Relaxed structures from a DFT study of Sc on Ti's site in TiN (Fm-3m)

They can include metastable forms and reference structures, such as a clean host or a free molecule. Learned potentials proposed many of the starting structures, and made any amorphous part.

A periodic cell (N64ScTi63), relaxed in PBEsol:
128
Lattice="0 8.4076 8.4076 8.4076 0 8.4076 8.4076 8.4076 0" pbc="T T T"
N 2.102 2.105 2.103
N 4.202 4.205 2.102
Ti 6.306 4.206 2.102
N 6.302 6.305 2.103
Ti 8.403 6.293 2.115
Ti 6.291 8.408 2.118
N 8.405 8.409 2.143
Ti 10.52 8.407 2.118
Ti 4.199 0.002 4.203
Ti 2.101 2.104 4.204
N 4.202 2.104 4.203
Ti 6.302 2.104 4.203
Ti 0 4.204 4.203
N 2.1 4.205 4.203
Ti 4.199 4.204 4.203
N 6.303 4.205 4.203
Ti 8.408 4.204 4.204
N 4.202 6.307 4.203
Ti 6.302 6.307 4.204
N 8.405 6.309 4.207
Ti 10.509 6.307 4.204
N 6.305 8.409 4.207
Ti 8.408 8.41 4.216
N 10.506 8.409 4.207
N 8.405 10.509 4.208
Ti 6.291 0.001 6.289
Ti 4.204 2.102 6.307
N 6.302 2.105 6.303
Ti 8.403 2.118 6.292
Ti 2.098 4.206 6.304
N 4.202 4.205 6.305
Ti 6.305 4.206 6.304
N 8.405 4.21 6.307
Ti 10.506 4.207 6.304
N 2.102 6.305 6.303
Ti 4.204 6.308 6.307
N 6.303 6.306 6.305
Ti 8.403 6.306 6.305
N 10.508 6.307 6.305
Ti 12.611 6.308 6.307
N 4.206 8.409 6.307
Ti 6.304 8.408 6.302
N 8.405 8.409 6.315
Ti 10.507 8.408 6.302
N 12.605 8.409 6.307
Ti 4.204 10.51 6.307
N 6.303 10.512 6.304
Ti 8.403 10.512 6.305
N 10.508 10.512 6.304
N 8.405 12.609 6.307
Sc 8.406 0.002 8.407
Ti 6.288 2.119 8.407
N 8.405 2.145 8.407
Ti 10.524 2.119 8.407
N 6.305 4.209 8.407
Ti 8.408 4.217 8.407
N 10.506 4.21 8.407
Ti 12.607 4.204 8.407
Ti 2.116 6.292 8.407
N 4.206 6.309 8.407
Ti 6.301 6.305 8.407
N 8.405 6.317 8.407
Ti 10.511 6.305 8.407
N 12.605 6.309 8.407
Ti 14.695 6.292 8.407
N 2.142 8.409 8.407
Ti 4.213 8.41 8.407
N 6.314 8.409 8.407
Ti 8.407 8.41 8.407
N 10.498 8.409 8.407
Ti 12.595 8.41 8.407
N 14.669 8.409 8.407
N 4.206 10.509 8.407
Ti 6.301 10.513 8.407
N 8.405 10.501 8.407
Ti 10.51 10.513 8.407
N 12.605 10.51 8.407
N 6.305 12.609 8.407
Ti 8.408 12.599 8.407
N 10.506 12.609 8.407
Ti 12.607 12.612 8.407
N 8.405 14.672 8.407
Ti 8.403 2.118 10.522
Ti 6.305 4.207 10.51
N 8.405 4.21 10.508
Ti 10.505 4.207 10.51
Ti 4.204 6.308 10.508
N 6.303 6.306 10.51
Ti 8.403 6.307 10.509
N 10.508 6.307 10.51
Ti 12.611 6.308 10.508
N 4.206 8.409 10.508
Ti 6.304 8.408 10.512
N 8.405 8.409 10.499
Ti 10.507 8.408 10.512
N 12.605 8.409 10.508
Ti 4.204 10.51 10.507
N 6.303 10.512 10.51
Ti 8.403 10.512 10.509
N 10.508 10.512 10.51
Ti 12.611 10.51 10.507
N 14.709 10.513 10.511
N 8.405 12.609 10.508
Ti 10.505 12.614 10.51
N 12.609 12.613 10.509
N 10.509 14.713 10.511
N 8.406 6.309 12.607
Ti 10.509 6.307 12.611
N 6.305 8.409 12.607
Ti 8.408 8.41 12.598
N 10.506 8.409 12.607
Ti 12.607 8.41 12.611
N 8.405 10.51 12.607
Ti 10.509 10.511 12.611
N 12.609 10.511 12.611
Ti 14.71 10.512 12.611
N 10.508 12.613 12.611
Ti 12.607 12.612 12.611
N 14.711 12.613 12.611
N 12.609 14.715 12.611
Ti 14.71 14.714 12.611
N 8.405 8.409 14.671
Ti 10.521 8.408 14.696
N 10.509 10.513 14.711
N 12.609 12.613 14.713
Ti 14.713 12.613 14.712
N 14.709 14.713 14.711
Ti 16.811 14.7 14.699
